Relaxed structures: P63/mmc BN(0001) on R-3m RbSmSe2(0001)

6 cells of BN(0001) on 2 of RbSmSe2(0001), with [1-100] along [11-20]; the film is strained by −1.0% and −1.0% in the plane and −0.4% along its normal. The learned potential PET-MAD placed the film on the substrate, for up to three pairs of terminations. DFT then relaxed up to 6 Å on each side of the interface, with the rest of the substrate held and the rest of the film rigid, and the same atoms of each slab alone.

The interface (36 B, 36 N, 6 Rb, 12 Se and 6 Sm atoms), relaxed in r2SCAN+rVV10:
96
Lattice="-2.1445 3.7144 0 -6.4335 -3.7144 0 0 0 56" pbc="T T F"
Rb -4.311 -0.018 6.7
Se -6.437 -1.242 8.798
Se -4.288 2.476 8.781
Sm -6.456 1.224 10.325
Sm -2.125 1.246 10.296
Se -4.289 0 11.845
Se 0 0 11.845
Rb -6.434 -1.238 14.207
Rb -2.145 -1.238 14.207
Se -4.289 -2.476 16.57
Se -2.144 1.238 16.57
Sm -4.289 0 18.162
Sm 0 0 18.162
Se -6.434 -1.238 19.754
Se -2.145 -1.238 19.754
Rb -4.289 -2.476 22.116
Rb -2.144 1.238 22.116
Se -8.562 0.003 24.468
Se -4.294 -0.008 24.476
Sm -4.261 2.486 26.049
Sm -6.448 -1.254 26.069
Se -6.434 1.227 27.647
Se -2.128 1.242 27.641
Rb -4.259 -0.002 29.644
N -6.766 -3.062 32.804
B -5.338 -3.063 32.804
B -7.479 -1.825 32.797
N -4.621 -1.823 32.818
B -3.192 -1.823 32.833
N -6.766 -0.585 32.811
B -5.34 -0.587 32.836
N -2.477 -0.585 32.814
B -1.044 -0.584 32.803
N -4.621 0.652 32.837
B -3.188 0.656 32.833
N -2.477 1.891 32.811
B -6.779 -3.07 36.1
N -5.349 -3.069 36.101
N -7.493 -1.831 36.1
B -4.634 -1.832 36.102
N -3.204 -1.832 36.102
B -6.779 -0.593 36.101
N -5.349 -0.594 36.101
B -2.49 -0.593 36.102
N -1.06 -0.594 36.1
B -4.634 0.645 36.103
N -3.204 0.645 36.101
B -2.489 1.883 36.101
N -6.776 -3.074 39.401
B -5.346 -3.074 39.401
B -7.49 -1.836 39.401
N -4.631 -1.836 39.401
B -3.201 -1.836 39.401
N -6.776 -0.598 39.401
B -5.346 -0.598 39.401
N -2.487 -0.598 39.401
B -1.057 -0.598 39.401
N -4.631 0.64 39.401
B -3.201 0.64 39.401
N -2.487 1.878 39.401
B -6.776 -3.074 42.624
N -5.346 -3.074 42.624
N -7.49 -1.836 42.624
B -4.631 -1.836 42.624
N -3.201 -1.836 42.624
B -6.776 -0.598 42.624
N -5.346 -0.598 42.624
B -2.487 -0.598 42.624
N -1.057 -0.598 42.624
B -4.631 0.64 42.624
N -3.201 0.64 42.624
B -2.487 1.878 42.624
N -6.776 -3.092 45.966
B -7.491 -1.854 45.965
N -4.632 -1.854 45.966
N -6.776 -0.615 45.966
B -5.347 -0.616 45.965
N -2.487 -0.615 45.966
B -7.491 0.623 45.965
N -4.632 0.623 45.966
B -3.202 0.622 45.965
B -5.347 1.861 45.965
N -2.487 1.861 45.966
B -3.202 3.099 45.965
B -6.769 -3.076 49.262
N -5.339 -3.076 49.259
N -7.483 -1.838 49.259
B -4.624 -1.838 49.262
N -3.195 -1.838 49.259
B -6.769 -0.6 49.262
N -5.339 -0.6 49.259
B -2.48 -0.6 49.262
N -1.05 -0.6 49.259
B -4.624 0.638 49.262
N -3.195 0.638 49.259
B -2.48 1.876 49.262

The strained slab of P63/mmc BN(0001) alone (36 B and 36 N atoms), relaxed in r2SCAN+rVV10:
72
Lattice="-2.1445 3.7144 0 -6.4335 -3.7144 0 0 0 30.24" pbc="T T F"
N -6.774 -3.088 6.869
B -7.488 -1.849 6.867
N -4.63 -1.849 6.869
N -6.774 -0.611 6.869
B -5.344 -0.611 6.867
N -2.485 -0.612 6.869
B -7.489 0.627 6.867
N -4.63 0.627 6.869
B -3.199 0.627 6.867
B -5.345 1.865 6.867
N -2.485 1.865 6.869
B -3.2 3.103 6.867
B -6.787 -3.083 10.179
N -5.357 -3.083 10.179
N -7.502 -1.845 10.179
B -4.642 -1.845 10.179
N -3.213 -1.845 10.179
B -6.787 -0.607 10.179
N -5.358 -0.607 10.179
B -2.498 -0.607 10.179
N -1.068 -0.607 10.179
B -4.643 0.631 10.179
N -3.213 0.631 10.179
B -2.498 1.869 10.179
N -6.787 -3.078 13.512
B -5.358 -3.078 13.512
B -7.502 -1.839 13.512
N -4.643 -1.839 13.512
B -3.213 -1.839 13.512
N -6.787 -0.601 13.512
B -5.358 -0.601 13.512
N -2.499 -0.601 13.512
B -1.069 -0.601 13.512
N -4.643 0.637 13.512
B -3.213 0.637 13.512
N -2.499 1.875 13.512
B -6.787 -3.078 16.735
N -5.358 -3.078 16.735
N -7.502 -1.839 16.735
B -4.643 -1.839 16.735
N -3.213 -1.839 16.735
B -6.787 -0.601 16.735
N -5.358 -0.601 16.735
B -2.499 -0.601 16.735
N -1.069 -0.601 16.735
B -4.643 0.637 16.735
N -3.213 0.637 16.735
B -2.499 1.875 16.735
N -6.788 -3.095 20.077
B -7.503 -1.857 20.076
N -4.644 -1.857 20.077
N -6.788 -0.619 20.077
B -5.359 -0.619 20.076
N -2.499 -0.619 20.077
B -7.503 0.619 20.076
N -4.644 0.619 20.077
B -3.214 0.619 20.076
B -5.359 1.857 20.076
N -2.499 1.857 20.077
B -3.214 3.095 20.076
B -6.781 -3.08 23.373
N -5.351 -3.08 23.37
N -7.495 -1.842 23.37
B -4.636 -1.842 23.373
N -3.206 -1.842 23.37
B -6.781 -0.604 23.373
N -5.351 -0.604 23.37
B -2.492 -0.604 23.373
N -1.062 -0.604 23.37
B -4.636 0.634 23.373
N -3.207 0.634 23.37
B -2.492 1.872 23.373
